Relaxed crystal structures

MgPtAu2O4 (P2/m), relaxed in r2SCAN:
{"group": "P2/m", "cell": {"a": 5.361, "b": 3.129, "c": 6.394, "beta": 106.44}, "sites": [["Mg", "1a", 0, 0, 0], ["Pt", "1e", 0.5, 0.5, 0], ["Au", "1f", 0, 0.5, 0.5], ["Au", "1g", 0.5, 0, 0.5], ["O", "2m", 0.3977, 0, 0.163], ["O", "2n", 0.1139, 0.5, 0.8351]]}

MgAu2RhO4 (P2/m), relaxed in r2SCAN:
{"group": "P2/m", "cell": {"a": 5.261, "b": 3.079, "c": 6.357, "beta": 106.08}, "sites": [["Mg", "1a", 0, 0, 0], ["Rh", "1e", 0.5, 0.5, 0], ["Au", "1f", 0, 0.5, 0.5], ["Au", "1g", 0.5, 0, 0.5], ["O", "2m", 0.3972, 0, 0.1668], ["O", "2n", 0.1147, 0.5, 0.8311]]}

MgAu2RhO4 (P2/m), relaxed in PBEsol:
{"group": "P2/m", "cell": {"a": 5.208, "b": 3.066, "c": 6.314, "beta": 105.8}, "sites": [["Mg", "1a", 0, 0, 0], ["Rh", "1e", 0.5, 0.5, 0], ["Au", "1f", 0, 0.5, 0.5], ["Au", "1g", 0.5, 0, 0.5], ["O", "2m", 0.3997, 0, 0.1672], ["O", "2n", 0.1145, 0.5, 0.8301]]}

LiPtAu2O4 (P2/m), relaxed in r2SCAN:
{"group": "P2/m", "cell": {"a": 5.231, "b": 3.063, "c": 6.368, "beta": 106.56}, "sites": [["Li", "1a", 0, 0, 0], ["Pt", "1e", 0.5, 0.5, 0], ["Au", "1f", 0, 0.5, 0.5], ["Au", "1g", 0.5, 0, 0.5], ["O", "2m", 0.3956, 0, 0.1659], ["O", "2n", 0.1167, 0.5, 0.8263]]}

MgAu2IrO4 (P2/m), relaxed in r2SCAN:
{"group": "P2/m", "cell": {"a": 5.277, "b": 3.127, "c": 6.386, "beta": 106.13}, "sites": [["Mg", "1a", 0, 0, 0], ["Ir", "1e", 0.5, 0.5, 0], ["Au", "1f", 0, 0.5, 0.5], ["Au", "1g", 0.5, 0, 0.5], ["O", "2m", 0.3995, 0, 0.1637], ["O", "2n", 0.1174, 0.5, 0.8337]]}

LiAu2RhO4 (P2/m), relaxed in r2SCAN:
{"group": "P2/m", "cell": {"a": 5.118, "b": 3.049, "c": 6.376, "beta": 106.86}, "sites": [["Li", "1a", 0, 0, 0], ["Rh", "1e", 0.5, 0.5, 0], ["Au", "1f", 0, 0.5, 0.5], ["Au", "1g", 0.5, 0, 0.5], ["O", "2m", 0.4038, 0, 0.1689], ["O", "2n", 0.1232, 0.5, 0.828]]}

ZnAu2RhO4 (P2/m), relaxed in r2SCAN:
{"group": "P2/m", "cell": {"a": 5.382, "b": 3.045, "c": 6.364, "beta": 106.54}, "sites": [["Zn", "1a", 0, 0, 0], ["Rh", "1e", 0.5, 0.5, 0], ["Au", "1f", 0, 0.5, 0.5], ["Au", "1g", 0.5, 0, 0.5], ["O", "2m", 0.3969, 0, 0.1674], ["O", "2n", 0.1203, 0.5, 0.8329]]}

CuAu2RhO4 (P2/m), relaxed in r2SCAN:
{"group": "P2/m", "cell": {"a": 5.343, "b": 3.019, "c": 6.343, "beta": 105.49}, "sites": [["Cu", "1a", 0, 0, 0], ["Rh", "1e", 0.5, 0.5, 0], ["Au", "1f", 0, 0.5, 0.5], ["Au", "1g", 0.5, 0, 0.5], ["O", "2m", 0.3971, 0, 0.1695], ["O", "2n", 0.1156, 0.5, 0.8393]]}

CuAu2RhO4 (C2/m), relaxed in r2SCAN:
{"group": "C2/m", "cell": {"a": 12.406, "b": 2.982, "c": 5.496, "beta": 101.71}, "sites": [["Cu", "2a", 0, 0, 0], ["Rh", "2d", 0, 0.5, 0.5], ["Au", "4i", 0.2577, 0, 0.7378], ["O", "4i", 0.0908, 0, 0.6843], ["O", "4i", 0.4268, 0, 0.7979]]}

CuAu2RhO4 (R-3m), relaxed in r2SCAN:
{"group": "R-3m", "cell": {"a": 3.06, "c": 36.519}, "sites": [["Cu", "3a", 0, 0, 0], ["Rh", "3b", 0, 0, 0.5], ["Au", "6c", 0, 0, 0.2515], ["O", "6c", 0, 0, 0.3066], ["O", "6c", 0, 0, 0.1946]]}

MgAu2RhO4 (C2/m), relaxed in r2SCAN:
{"group": "C2/m", "cell": {"a": 12.333, "b": 3.075, "c": 5.272, "beta": 98.57}, "sites": [["Mg", "2a", 0, 0, 0], ["Rh", "2d", 0, 0.5, 0.5], ["Au", "4i", 0.2509, 0, 0.7392], ["O", "4i", 0.0839, 0, 0.6875], ["O", "4i", 0.4162, 0, 0.8026]]}

LiPtAu2O4 (C2/m), relaxed in r2SCAN:
{"group": "C2/m", "cell": {"a": 12.28, "b": 3.096, "c": 5.145, "beta": 97.77}, "sites": [["Li", "2a", 0, 0, 0], ["Pt", "2d", 0, 0.5, 0.5], ["Au", "4i", 0.2517, 0, 0.7378], ["O", "4i", 0.0832, 0, 0.6876], ["O", "4i", 0.4145, 0, 0.8056]]}

AgAu2RhO4 (C2/m), relaxed in PBEsol:
{"group": "C2/m", "cell": {"a": 12.183, "b": 3.049, "c": 6.111, "beta": 103.1}, "sites": [["Ag", "2a", 0, 0, 0], ["Rh", "2d", 0, 0.5, 0.5], ["Au", "4i", 0.2589, 0, 0.7063], ["O", "4i", 0.0914, 0, 0.658], ["O", "4i", 0.4285, 0, 0.7614]]}

NaPtAu2O4 (C2/m), relaxed in r2SCAN:
{"group": "C2/m", "cell": {"a": 12.302, "b": 3.076, "c": 6.001, "beta": 96.71}, "sites": [["Na", "2a", 0, 0, 0], ["Pt", "2d", 0, 0.5, 0.5], ["Au", "4i", 0.2498, 0, 0.7039], ["O", "4i", 0.0826, 0, 0.6643], ["O", "4i", 0.4115, 0, 0.7588]]}
